Relaxed structures from a DFT study of 1,3-dimethylimidazol-2-ylidene adsorbed on TiN(111), with a full layer of O in the places of the next N, and H on one O in three

They can include metastable forms and reference structures, such as a clean host or a free molecule. Learned potentials proposed many of the starting structures, and made any amorphous part.

A slab (C5H12N38O24Ti48), relaxed in r2SCAN+rVV10 with the first 48 atoms held:
127
Lattice="10.3475 0 0 -5.1737 8.9612 0 0 0 31" pbc="T T F"
O 1.725 0 5
O 6.898 0 5
O -0.862 1.494 5
O 4.311 1.494 5
O 1.725 2.987 5
O 6.898 2.987 5
O -0.862 4.481 5
O 4.311 4.481 5
O -3.449 5.974 5
O 1.725 5.974 5
O -0.862 7.468 5
O 4.311 7.468 5
Ti 3.449 0 5.95
Ti 8.623 0 5.95
Ti 0.862 1.494 5.95
Ti 6.036 1.494 5.95
Ti -1.725 2.987 5.95
Ti 3.449 2.987 5.95
Ti 0.862 4.481 5.95
Ti 6.036 4.481 5.95
Ti -1.725 5.974 5.95
Ti 3.449 5.974 5.95
Ti -4.311 7.468 5.95
Ti 0.862 7.468 5.95
N 0 0 7.17
N 5.174 0 7.17
N 2.587 1.494 7.17
N 7.761 1.494 7.17
N 0 2.987 7.17
N 5.174 2.987 7.17
N -2.587 4.481 7.17
N 2.587 4.481 7.17
N 0 5.974 7.17
N 5.174 5.974 7.17
N -2.587 7.468 7.17
N 2.587 7.468 7.17
Ti 1.725 0 8.389
Ti 6.898 0 8.389
Ti -0.862 1.494 8.389
Ti 4.311 1.494 8.389
Ti 1.725 2.987 8.389
Ti 6.898 2.987 8.389
Ti -0.862 4.481 8.389
Ti 4.311 4.481 8.389
Ti -3.449 5.974 8.389
Ti 1.725 5.974 8.389
Ti -0.862 7.468 8.389
Ti 4.311 7.468 8.389
N 0.864 1.493 9.615
N 6.035 1.5 9.616
N -1.718 2.987 9.619
N 3.455 2.989 9.616
N 0.86 4.476 9.618
N 6.037 4.481 9.615
N -1.725 5.976 9.612
N 3.444 5.979 9.616
N -4.311 7.468 9.613
N 0.862 7.468 9.616
N -1.725 8.96 9.611
N 3.446 8.957 9.616
Ti 5.178 0.008 10.838
Ti 10.34 -0.001 10.838
Ti 2.591 1.5 10.839
Ti 7.761 1.493 10.846
Ti -2.58 4.475 10.835
Ti 2.589 4.479 10.846
Ti -0.002 5.968 10.838
Ti 5.16 5.974 10.833
Ti 0.01 2.975 10.852
Ti 5.182 2.999 10.859
Ti -2.585 7.467 10.855
Ti 2.576 7.469 10.857
N -0.859 1.504 12.071
N 4.313 1.495 12.073
N 1.711 2.992 12.072
N 6.886 2.984 12.069
N -0.865 4.485 12.08
N 4.317 4.466 12.07
N -3.439 5.98 12.056
N 1.732 5.981 12.068
N -0.875 7.461 12.058
N 4.309 7.467 12.075
N 1.736 8.95 12.07
N -3.447 8.957 12.052
Ti 0.903 1.423 13.236
Ti 6.073 1.414 13.244
Ti 3.366 2.981 13.247
Ti 8.537 2.996 13.245
Ti 6.079 4.557 13.231
Ti 3.502 5.902 13.244
Ti 0.776 7.471 13.228
Ti 3.455 0.004 13.267
Ti 8.668 0.073 13.253
Ti 0.902 4.558 13.252
Ti -1.718 5.974 13.326
Ti 6.028 7.471 13.267
O 5.164 -0.001 14.294
O 2.581 1.481 14.286
O 7.761 1.49 14.291
O 2.587 4.476 14.293
O 7.759 4.48 14.286
O -0.001 5.971 14.288
O 5.177 5.978 14.292
O -2.593 7.468 14.292
O -5.166 8.958 14.29
O -0.002 2.984 14.385
O 5.196 2.993 14.384
O 2.568 7.449 14.384
H -0.024 3.001 15.346
H 5.366 3.081 15.324
H 2.399 7.345 15.324
H -2.932 8.151 16.032
H 4.207 0.763 16.177
H 5.12 7.126 16.174
H 3.714 2.437 16.463
H 3.858 8.32 16.485
C -3.367 8.871 16.732
C 3.755 1.441 16.901
C 4.732 7.831 16.909
N 2.389 1.025 17.176
N -4.624 8.861 17.178
H 4.321 1.448 17.834
H 4.481 7.324 17.842
C 0.314 1.051 17.89
C 1.473 1.76 17.888
H -0.651 1.266 18.313
H 1.721 2.718 18.31

A slab (C5H12N38O24Ti48), relaxed in r2SCAN+rVV10 with the first 48 atoms held:
127
Lattice="10.3475 0 0 -5.1737 8.9612 0 0 0 31" pbc="T T F"
O 1.725 0 5
O 6.898 0 5
O -0.862 1.494 5
O 4.311 1.494 5
O 1.725 2.987 5
O 6.898 2.987 5
O -0.862 4.481 5
O 4.311 4.481 5
O -3.449 5.974 5
O 1.725 5.974 5
O -0.862 7.468 5
O 4.311 7.468 5
Ti 3.449 0 5.95
Ti 8.623 0 5.95
Ti 0.862 1.494 5.95
Ti 6.036 1.494 5.95
Ti -1.725 2.987 5.95
Ti 3.449 2.987 5.95
Ti 0.862 4.481 5.95
Ti 6.036 4.481 5.95
Ti -1.725 5.974 5.95
Ti 3.449 5.974 5.95
Ti -4.311 7.468 5.95
Ti 0.862 7.468 5.95
N 0 0 7.17
N 5.174 0 7.17
N 2.587 1.494 7.17
N 7.761 1.494 7.17
N 0 2.987 7.17
N 5.174 2.987 7.17
N -2.587 4.481 7.17
N 2.587 4.481 7.17
N 0 5.974 7.17
N 5.174 5.974 7.17
N -2.587 7.468 7.17
N 2.587 7.468 7.17
Ti 1.725 0 8.389
Ti 6.898 0 8.389
Ti -0.862 1.494 8.389
Ti 4.311 1.494 8.389
Ti 1.725 2.987 8.389
Ti 6.898 2.987 8.389
Ti -0.862 4.481 8.389
Ti 4.311 4.481 8.389
Ti -3.449 5.974 8.389
Ti 1.725 5.974 8.389
Ti -0.862 7.468 8.389
Ti 4.311 7.468 8.389
N 3.449 -0.001 9.611
N 0.864 1.494 9.616
N 6.036 1.498 9.617
N -1.718 2.985 9.617
N 3.454 2.989 9.616
N 0.859 4.476 9.617
N 6.036 4.481 9.613
N -1.724 5.976 9.613
N 3.443 5.98 9.616
N -4.31 7.469 9.612
N 0.861 7.469 9.616
N 3.446 8.957 9.617
Ti 5.176 0.007 10.841
Ti 10.341 0 10.838
Ti 2.591 1.5 10.839
Ti 7.762 1.494 10.849
Ti -2.581 4.47 10.831
Ti 2.586 4.48 10.845
Ti 0.001 5.969 10.839
Ti 5.162 5.975 10.827
Ti 0.009 2.976 10.857
Ti 5.181 2.998 10.857
Ti -2.586 7.469 10.855
Ti 2.574 7.471 10.855
N -3.444 5.981 12.049
N -0.858 1.505 12.073
N 4.311 1.492 12.075
N 1.708 2.99 12.072
N 6.885 2.982 12.067
N -0.865 4.482 12.077
N 4.313 4.466 12.063
N 1.731 5.984 12.071
N -0.868 7.465 12.057
N 4.313 7.468 12.075
N 1.736 8.949 12.075
N -3.447 8.955 12.056
Ti 0.903 1.42 13.242
Ti 6.074 1.417 13.245
Ti 3.363 2.978 13.24
Ti 8.536 2.996 13.245
Ti 6.077 4.553 13.217
Ti 3.499 5.902 13.239
Ti 0.777 7.468 13.247
Ti 3.453 0 13.275
Ti 8.673 0.074 13.258
Ti 0.904 4.557 13.255
Ti -1.713 5.973 13.294
Ti 6.029 7.474 13.286
O 2.586 1.481 14.305
O 7.757 1.492 14.291
O 2.588 4.477 14.285
O 7.755 4.484 14.292
O -0.008 5.967 14.293
O 5.172 5.972 14.279
O -2.597 7.459 14.266
O -5.165 8.948 14.306
O -0.006 8.958 14.293
O -0.004 2.983 14.384
O 5.177 3.006 14.378
O 2.589 7.46 14.383
H -0.015 2.969 15.343
H 5.21 3.141 15.327
H 2.61 7.429 15.342
H 3.618 1.675 16.203
H 7.08 5.276 16.157
H 5.951 6.6 16.396
H -3.318 8.834 16.426
H 5.311 1.216 16.453
C -2.477 8.275 16.805
C 4.314 1.19 16.889
C 6.773 6.057 16.855
N -2.455 6.965 17.047
N -1.251 8.758 17.009
C -0.415 7.72 17.344
C -1.172 6.593 17.361
H -0.906 5.564 17.514
H 0.637 7.874 17.498
H 6.476 5.641 17.819
H 4.302 1.662 17.873

A slab (C5H12N38O24Ti48), relaxed in r2SCAN+rVV10 with the first 48 atoms held:
127
Lattice="10.3475 0 0 -5.1737 8.9612 0 0 0 31" pbc="T T F"
O 1.725 0 5
O 6.898 0 5
O -0.862 1.494 5
O 4.311 1.494 5
O 1.725 2.987 5
O 6.898 2.987 5
O -0.862 4.481 5
O 4.311 4.481 5
O -3.449 5.974 5
O 1.725 5.974 5
O -0.862 7.468 5
O 4.311 7.468 5
Ti 3.449 0 5.95
Ti 8.623 0 5.95
Ti 0.862 1.494 5.95
Ti 6.036 1.494 5.95
Ti -1.725 2.987 5.95
Ti 3.449 2.987 5.95
Ti 0.862 4.481 5.95
Ti 6.036 4.481 5.95
Ti -1.725 5.974 5.95
Ti 3.449 5.974 5.95
Ti -4.311 7.468 5.95
Ti 0.862 7.468 5.95
N 0 0 7.17
N 5.174 0 7.17
N 2.587 1.494 7.17
N 7.761 1.494 7.17
N 0 2.987 7.17
N 5.174 2.987 7.17
N -2.587 4.481 7.17
N 2.587 4.481 7.17
N 0 5.974 7.17
N 5.174 5.974 7.17
N -2.587 7.468 7.17
N 2.587 7.468 7.17
Ti 1.725 0 8.389
Ti 6.898 0 8.389
Ti -0.862 1.494 8.389
Ti 4.311 1.494 8.389
Ti 1.725 2.987 8.389
Ti 6.898 2.987 8.389
Ti -0.862 4.481 8.389
Ti 4.311 4.481 8.389
Ti -3.449 5.974 8.389
Ti 1.725 5.974 8.389
Ti -0.862 7.468 8.389
Ti 4.311 7.468 8.389
N 3.449 0 9.615
N 0.859 1.498 9.616
N 6.034 1.494 9.612
N -1.725 2.988 9.614
N 3.449 2.988 9.614
N 0.859 4.478 9.616
N 6.035 4.48 9.61
N -1.725 5.981 9.617
N 3.45 5.974 9.617
N -4.305 7.469 9.617
N 0.868 7.467 9.618
N 3.448 8.954 9.615
Ti 2.575 1.493 10.836
Ti 7.761 1.485 10.829
Ti -2.584 4.487 10.834
Ti 2.58 4.478 10.84
Ti -0.002 5.977 10.849
Ti 5.177 5.979 10.84
Ti -5.172 8.96 10.845
Ti 0.004 8.951 10.836
Ti -0.01 2.99 10.853
Ti 5.175 2.989 10.855
Ti -2.578 7.481 10.862
Ti 2.595 7.458 10.856
N 6.896 0 12.075
N -0.853 1.501 12.061
N 4.314 1.496 12.055
N 1.725 2.987 12.077
N 6.886 2.987 12.05
N -0.851 4.471 12.067
N 4.315 4.476 12.057
N 1.729 5.988 12.074
N 6.897 5.971 12.076
N -0.877 7.466 12.075
N 4.296 7.469 12.072
N -3.443 8.945 12.073
Ti 3.494 0.072 13.247
Ti 8.664 0.078 13.245
Ti 0.914 1.422 13.239
Ti 8.54 2.987 13.213
Ti 0.908 4.555 13.25
Ti -1.689 5.895 13.246
Ti 3.493 5.901 13.247
Ti 5.95 7.462 13.249
Ti 6.043 1.49 13.285
Ti 3.445 2.995 13.278
Ti 6.035 4.488 13.292
Ti 0.773 7.478 13.252
O -0.002 0.002 14.285
O 5.175 0.014 14.305
O 2.594 1.497 14.305
O 7.761 1.49 14.281
O 5.176 2.977 14.266
O 2.586 4.474 14.295
O 7.757 4.471 14.293
O 0 5.968 14.291
O 5.178 5.967 14.292
O -0.023 2.976 14.375
O -2.586 7.465 14.385
O 2.587 7.47 14.383
H -0.17 2.93 15.322
H -2.58 7.457 15.345
H 2.592 7.495 15.343
H 1.878 2.28 16.205
H 7.369 3.489 16.151
H 4.319 1.663 16.416
H 6.792 1.848 16.393
H 1.427 3.976 16.451
C 4.38 2.669 16.802
C 6.849 2.832 16.851
C 1.947 3.126 16.89
N 5.503 3.342 17.049
N 3.348 3.485 17.013
C 5.181 4.637 17.374
C 3.826 4.726 17.358
H 5.938 5.383 17.533
H 3.165 5.557 17.52
H 7.362 2.784 17.813
H 1.541 2.88 17.873

A slab (C5H12N38O24Ti48), relaxed in r2SCAN+rVV10 with the first 48 atoms held:
127
Lattice="10.3475 0 0 -5.1737 8.9612 0 0 0 31" pbc="T T F"
O 1.725 0 5
O 6.898 0 5
O -0.862 1.494 5
O 4.311 1.494 5
O 1.725 2.987 5
O 6.898 2.987 5
O -0.862 4.481 5
O 4.311 4.481 5
O -3.449 5.974 5
O 1.725 5.974 5
O -0.862 7.468 5
O 4.311 7.468 5
Ti 3.449 0 5.95
Ti 8.623 0 5.95
Ti 0.862 1.494 5.95
Ti 6.036 1.494 5.95
Ti -1.725 2.987 5.95
Ti 3.449 2.987 5.95
Ti 0.862 4.481 5.95
Ti 6.036 4.481 5.95
Ti -1.725 5.974 5.95
Ti 3.449 5.974 5.95
Ti -4.311 7.468 5.95
Ti 0.862 7.468 5.95
N 0 0 7.17
N 5.174 0 7.17
N 2.587 1.494 7.17
N 7.761 1.494 7.17
N 0 2.987 7.17
N 5.174 2.987 7.17
N -2.587 4.481 7.17
N 2.587 4.481 7.17
N 0 5.974 7.17
N 5.174 5.974 7.17
N -2.587 7.468 7.17
N 2.587 7.468 7.17
Ti 1.725 0 8.389
Ti 6.898 0 8.389
Ti -0.862 1.494 8.389
Ti 4.311 1.494 8.389
Ti 1.725 2.987 8.389
Ti 6.898 2.987 8.389
Ti -0.862 4.481 8.389
Ti 4.311 4.481 8.389
Ti -3.449 5.974 8.389
Ti 1.725 5.974 8.389
Ti -0.862 7.468 8.389
Ti 4.311 7.468 8.389
N 3.447 -0.001 9.624
N 0.863 1.499 9.623
N 6.036 1.497 9.616
N -1.716 2.988 9.614
N 3.453 2.986 9.625
N 0.861 4.479 9.613
N 6.033 4.474 9.617
N -1.728 5.983 9.617
N 3.443 5.974 9.618
N -4.307 7.465 9.613
N 0.866 7.474 9.619
N 3.451 8.956 9.615
Ti 2.586 1.495 10.837
Ti 7.762 1.491 10.826
Ti -2.585 4.478 10.834
Ti -0.001 5.97 10.828
Ti 5.17 5.974 10.823
Ti -5.156 8.95 10.849
Ti 5.169 0.015 10.859
Ti 0.015 2.998 10.871
Ti 5.174 2.975 10.881
Ti 2.574 4.474 10.861
Ti -2.594 7.484 10.882
Ti 2.589 7.467 10.866
N -0.842 1.501 12.061
N 4.315 1.5 12.086
N 1.716 2.986 12.086
N 6.883 2.989 12.064
N -0.854 4.472 12.064
N 4.31 4.457 12.072
N -3.444 5.983 12.063
N 1.727 5.984 12.071
N -0.882 7.485 12.077
N 4.292 7.466 12.066
N -3.442 8.955 12.077
N 1.737 8.953 12.068
Ti 0.842 1.424 13.207
Ti 6.104 1.427 13.245
Ti 3.41 3.01 13.24
Ti 8.531 2.999 13.224
Ti 0.893 4.568 13.243
Ti 6.091 4.559 13.244
Ti -1.681 5.893 13.239
Ti 3.497 5.913 13.247
Ti 0.795 7.462 13.24
Ti 5.938 7.468 13.232
Ti 3.488 0.052 13.253
Ti 8.658 0.066 13.254
O 0.015 0.008 14.3
O 5.202 0.001 14.277
O 7.775 1.5 14.29
O -2.583 4.484 14.297
O 2.593 4.482 14.286
O -0.005 5.981 14.302
O 5.179 5.973 14.288
O -0.01 2.966 14.376
O 5.196 2.995 14.392
O -2.622 7.443 14.369
O 2.592 7.467 14.395
O 2.775 1.417 15.018
H -0.225 2.91 15.309
H 5.285 3.038 15.348
H -2.8 7.281 15.298
H 2.62 7.474 15.356
H -0.711 8.282 15.845
H 1.881 3.826 15.886
C 2.619 1.27 16.274
C -1.174 8.135 16.818
C 1.582 3.512 16.886
H -1.621 7.141 16.886
H 0.509 3.653 17.03
N 3.002 0.209 17.067
N 1.948 2.125 17.118
H 2.111 4.133 17.613
H -0.404 8.222 17.587
C 2.529 0.401 18.353
C 1.884 1.579 18.385
H -2.462 8.633 19.121
H 1.383 2.093 19.184

A slab (C5H12N38O24Ti48), relaxed in r2SCAN+rVV10 with the first 48 atoms held:
127
Lattice="10.3475 0 0 -5.1737 8.9612 0 0 0 31" pbc="T T F"
O 1.725 0 5
O 6.898 0 5
O -0.862 1.494 5
O 4.311 1.494 5
O 1.725 2.987 5
O 6.898 2.987 5
O -0.862 4.481 5
O 4.311 4.481 5
O -3.449 5.974 5
O 1.725 5.974 5
O -0.862 7.468 5
O 4.311 7.468 5
Ti 3.449 0 5.95
Ti 8.623 0 5.95
Ti 0.862 1.494 5.95
Ti 6.036 1.494 5.95
Ti -1.725 2.987 5.95
Ti 3.449 2.987 5.95
Ti 0.862 4.481 5.95
Ti 6.036 4.481 5.95
Ti -1.725 5.974 5.95
Ti 3.449 5.974 5.95
Ti -4.311 7.468 5.95
Ti 0.862 7.468 5.95
N 0 0 7.17
N 5.174 0 7.17
N 2.587 1.494 7.17
N 7.761 1.494 7.17
N 0 2.987 7.17
N 5.174 2.987 7.17
N -2.587 4.481 7.17
N 2.587 4.481 7.17
N 0 5.974 7.17
N 5.174 5.974 7.17
N -2.587 7.468 7.17
N 2.587 7.468 7.17
Ti 1.725 0 8.389
Ti 6.898 0 8.389
Ti -0.862 1.494 8.389
Ti 4.311 1.494 8.389
Ti 1.725 2.987 8.389
Ti 6.898 2.987 8.389
Ti -0.862 4.481 8.389
Ti 4.311 4.481 8.389
Ti -3.449 5.974 8.389
Ti 1.725 5.974 8.389
Ti -0.862 7.468 8.389
Ti 4.311 7.468 8.389
N 3.447 0 9.624
N 0.863 1.499 9.623
N 6.036 1.497 9.616
N -1.717 2.988 9.614
N 3.452 2.987 9.625
N 0.861 4.48 9.613
N 6.032 4.474 9.617
N -1.728 5.983 9.616
N 3.443 5.974 9.619
N -4.307 7.465 9.613
N 0.866 7.474 9.619
N 3.451 8.956 9.615
Ti 2.585 1.495 10.836
Ti 7.761 1.491 10.826
Ti -2.586 4.478 10.833
Ti -0.002 5.971 10.829
Ti 5.169 5.974 10.823
Ti -5.157 8.949 10.849
Ti 5.169 0.015 10.859
Ti 0.014 2.998 10.871
Ti 5.173 2.975 10.882
Ti 2.573 4.473 10.861
Ti -2.594 7.484 10.882
Ti 2.588 7.468 10.866
N -0.844 1.501 12.06
N 4.315 1.5 12.086
N 1.716 2.986 12.086
N 6.882 2.989 12.064
N -0.855 4.472 12.064
N 4.31 4.457 12.072
N -3.445 5.983 12.063
N 1.726 5.985 12.071
N -0.882 7.484 12.077
N 4.292 7.466 12.067
N -3.442 8.954 12.076
N 1.736 8.953 12.069
Ti 3.489 0.049 13.248
Ti 0.842 1.425 13.205
Ti 6.102 1.426 13.246
Ti 3.408 3.011 13.241
Ti 8.53 3 13.223
Ti 0.892 4.568 13.242
Ti 6.09 4.559 13.244
Ti -1.681 5.893 13.239
Ti 3.496 5.913 13.247
Ti 0.793 7.462 13.242
Ti 5.937 7.469 13.231
Ti 8.659 0.067 13.255
O 0.016 0.009 14.3
O 5.198 0 14.28
O 7.774 1.5 14.291
O -2.584 4.484 14.297
O 2.592 4.484 14.286
O -0.006 5.98 14.302
O 5.179 5.974 14.288
O -0.013 2.963 14.373
O 5.194 2.995 14.392
O -2.623 7.444 14.368
O 2.591 7.467 14.396
O 2.753 1.443 14.996
H -0.234 2.895 15.304
H 5.28 3.036 15.348
H -2.803 7.275 15.295
H 2.617 7.474 15.356
H 1.862 3.855 15.885
H -0.745 8.341 15.864
C 2.539 1.281 16.242
C -1.231 8.18 16.825
C 1.529 3.529 16.869
H -1.628 7.165 16.888
N 2.883 0.203 17.03
H 0.461 3.719 16.995
N 1.821 2.118 17.066
H 2.072 4.101 17.625
H -0.492 8.314 17.617
C 2.334 0.362 18.291
C 1.685 1.538 18.313
H -2.703 8.574 19.049
H 1.134 2.03 19.094

A slab (C5H12N38O24Ti48), relaxed in r2SCAN+rVV10 with the first 48 atoms held:
127
Lattice="10.3475 0 0 -5.1737 8.9612 0 0 0 31" pbc="T T F"
O 1.725 0 5
O 6.898 0 5
O -0.862 1.494 5
O 4.311 1.494 5
O 1.725 2.987 5
O 6.898 2.987 5
O -0.862 4.481 5
O 4.311 4.481 5
O -3.449 5.974 5
O 1.725 5.974 5
O -0.862 7.468 5
O 4.311 7.468 5
Ti 3.449 0 5.95
Ti 8.623 0 5.95
Ti 0.862 1.494 5.95
Ti 6.036 1.494 5.95
Ti -1.725 2.987 5.95
Ti 3.449 2.987 5.95
Ti 0.862 4.481 5.95
Ti 6.036 4.481 5.95
Ti -1.725 5.974 5.95
Ti 3.449 5.974 5.95
Ti -4.311 7.468 5.95
Ti 0.862 7.468 5.95
N 0 0 7.17
N 5.174 0 7.17
N 2.587 1.494 7.17
N 7.761 1.494 7.17
N 0 2.987 7.17
N 5.174 2.987 7.17
N -2.587 4.481 7.17
N 2.587 4.481 7.17
N 0 5.974 7.17
N 5.174 5.974 7.17
N -2.587 7.468 7.17
N 2.587 7.468 7.17
Ti 1.725 0 8.389
Ti 6.898 0 8.389
Ti -0.862 1.494 8.389
Ti 4.311 1.494 8.389
Ti 1.725 2.987 8.389
Ti 6.898 2.987 8.389
Ti -0.862 4.481 8.389
Ti 4.311 4.481 8.389
Ti -3.449 5.974 8.389
Ti 1.725 5.974 8.389
Ti -0.862 7.468 8.389
Ti 4.311 7.468 8.389
N 0.864 1.493 9.615
N 6.035 1.5 9.616
N -1.718 2.987 9.619
N 3.455 2.989 9.616
N 0.86 4.476 9.618
N 6.036 4.481 9.615
N -1.725 5.975 9.612
N 3.444 5.979 9.616
N -4.311 7.468 9.613
N 0.862 7.468 9.616
N -1.725 8.96 9.611
N 3.446 8.957 9.616
Ti 5.178 0.008 10.838
Ti 10.341 -0.001 10.838
Ti 2.591 1.5 10.839
Ti 7.761 1.493 10.846
Ti -2.581 4.474 10.836
Ti 2.589 4.479 10.846
Ti -0.003 5.968 10.837
Ti 5.16 5.974 10.833
Ti 0.01 2.975 10.853
Ti 5.182 2.999 10.86
Ti -2.585 7.467 10.855
Ti 2.576 7.469 10.856
N -0.859 1.505 12.071
N 4.313 1.495 12.074
N 1.712 2.991 12.072
N 6.886 2.984 12.07
N -0.866 4.485 12.08
N 4.317 4.465 12.071
N -3.439 5.98 12.057
N 1.732 5.981 12.067
N -0.875 7.46 12.058
N 4.309 7.467 12.074
N 1.736 8.95 12.07
N -3.447 8.957 12.052
Ti 0.904 1.423 13.237
Ti 6.074 1.414 13.245
Ti 3.365 2.98 13.249
Ti 8.537 2.996 13.247
Ti 6.079 4.557 13.233
Ti 3.502 5.901 13.244
Ti 0.777 7.47 13.226
Ti 3.454 0.005 13.266
Ti 8.669 0.072 13.252
Ti 0.902 4.558 13.251
Ti -1.718 5.973 13.326
Ti 6.027 7.469 13.266
O 2.582 1.481 14.29
O 7.762 1.489 14.292
O 2.586 4.478 14.291
O 7.759 4.48 14.286
O -0.001 5.971 14.287
O 5.176 5.98 14.294
O -2.593 7.467 14.291
O -5.165 8.957 14.289
O -0.008 8.957 14.292
O -0.001 2.985 14.385
O 5.194 2.993 14.386
O 2.568 7.448 14.383
H -0.018 3.008 15.346
H 5.356 3.084 15.327
H 2.403 7.341 15.322
H -3.025 8.109 16.004
H 4.198 0.597 16.174
H 4.985 7.184 16.178
H 3.791 2.285 16.489
H 3.794 8.458 16.47
C -3.418 8.828 16.73
C 3.787 1.283 16.914
C 4.628 7.911 16.908
N 2.406 0.932 17.202
N -4.666 8.87 17.2
H 4.365 1.25 17.839
H 4.328 7.418 17.834
C 0.348 1.043 17.959
C 1.544 1.688 17.96
H -0.594 1.294 18.412
H 1.853 2.613 18.413

A slab (C5H12N38O24Ti48), relaxed in r2SCAN+rVV10 with the first 48 atoms held:
127
Lattice="10.3475 0 0 -5.1737 8.9612 0 0 0 31" pbc="T T F"
O 1.725 0 5
O 6.898 0 5
O -0.862 1.494 5
O 4.311 1.494 5
O 1.725 2.987 5
O 6.898 2.987 5
O -0.862 4.481 5
O 4.311 4.481 5
O -3.449 5.974 5
O 1.725 5.974 5
O -0.862 7.468 5
O 4.311 7.468 5
Ti 3.449 0 5.95
Ti 8.623 0 5.95
Ti 0.862 1.494 5.95
Ti 6.036 1.494 5.95
Ti -1.725 2.987 5.95
Ti 3.449 2.987 5.95
Ti 0.862 4.481 5.95
Ti 6.036 4.481 5.95
Ti -1.725 5.974 5.95
Ti 3.449 5.974 5.95
Ti -4.311 7.468 5.95
Ti 0.862 7.468 5.95
N 0 0 7.17
N 5.174 0 7.17
N 2.587 1.494 7.17
N 7.761 1.494 7.17
N 0 2.987 7.17
N 5.174 2.987 7.17
N -2.587 4.481 7.17
N 2.587 4.481 7.17
N 0 5.974 7.17
N 5.174 5.974 7.17
N -2.587 7.468 7.17
N 2.587 7.468 7.17
Ti 1.725 0 8.389
Ti 6.898 0 8.389
Ti -0.862 1.494 8.389
Ti 4.311 1.494 8.389
Ti 1.725 2.987 8.389
Ti 6.898 2.987 8.389
Ti -0.862 4.481 8.389
Ti 4.311 4.481 8.389
Ti -3.449 5.974 8.389
Ti 1.725 5.974 8.389
Ti -0.862 7.468 8.389
Ti 4.311 7.468 8.389
N 8.622 -0.001 9.611
N 0.861 1.5 9.617
N 6.037 1.494 9.616
N -1.718 2.989 9.617
N 3.455 2.987 9.617
N 0.862 4.481 9.616
N 6.035 4.475 9.615
N -1.728 5.979 9.617
N 3.448 5.974 9.613
N -4.312 7.469 9.615
N 0.862 7.468 9.614
N -1.729 8.959 9.615
Ti 0.003 0.007 10.836
Ti 2.584 1.496 10.849
Ti 7.764 1.5 10.838
Ti -2.584 4.479 10.848
Ti 2.591 4.47 10.837
Ti -0.012 5.973 10.838
Ti 5.176 5.967 10.833
Ti -0.008 8.96 10.835
Ti 0.008 3.001 10.861
Ti 5.181 2.981 10.855
Ti -2.596 7.471 10.854
Ti 2.587 7.469 10.854
N 4.316 1.508 12.068
N 9.482 1.489 12.077
N 1.709 2.986 12.075
N 6.884 2.991 12.068
N -0.856 4.466 12.075
N 4.31 4.481 12.076
N -3.439 5.985 12.066
N 1.725 5.975 12.054
N -0.861 7.467 12.076
N 4.302 7.471 12.054
N -3.439 8.952 12.067
N 1.731 8.955 12.055
Ti 3.494 0.075 13.242
Ti 0.899 1.417 13.246
Ti 6.082 1.426 13.231
Ti 3.361 2.995 13.249
Ti 8.537 2.981 13.246
Ti 6.078 4.557 13.242
Ti -1.675 5.903 13.247
Ti 5.954 7.475 13.227
Ti 8.625 0.004 13.306
Ti 0.905 4.554 13.25
Ti 3.455 5.972 13.278
Ti 0.858 7.473 13.279
O 2.581 7.456 14.249
O 5.178 0.003 14.288
O 2.588 1.49 14.29
O 7.759 1.485 14.295
O 2.588 4.488 14.306
O 7.756 4.481 14.29
O 0.004 5.977 14.303
O 5.175 5.981 14.283
O 5.167 8.955 14.295
O -0.005 2.979 14.389
O 5.178 2.985 14.386
O -2.595 7.47 14.384
H -0.046 2.905 15.345
H 5.231 2.928 15.342
H -2.697 7.486 15.339
H -0.468 8.404 16.235
H 4.876 5.543 16.262
H -0.721 6.682 16.534
H 3.592 4.383 16.603
H 1.282 5.238 16.721
H 7.088 0.426 16.925
C 1.779 6.179 16.87
N 1.185 7.369 16.927
C -0.253 7.585 16.922
H 4.356 8.093 16.949
C 4.081 5.287 16.964
N 3.096 6.357 16.95
C 3.355 7.705 17.012
C 2.154 8.341 16.998
H -0.592 7.802 17.936
H 4.458 5.152 17.979
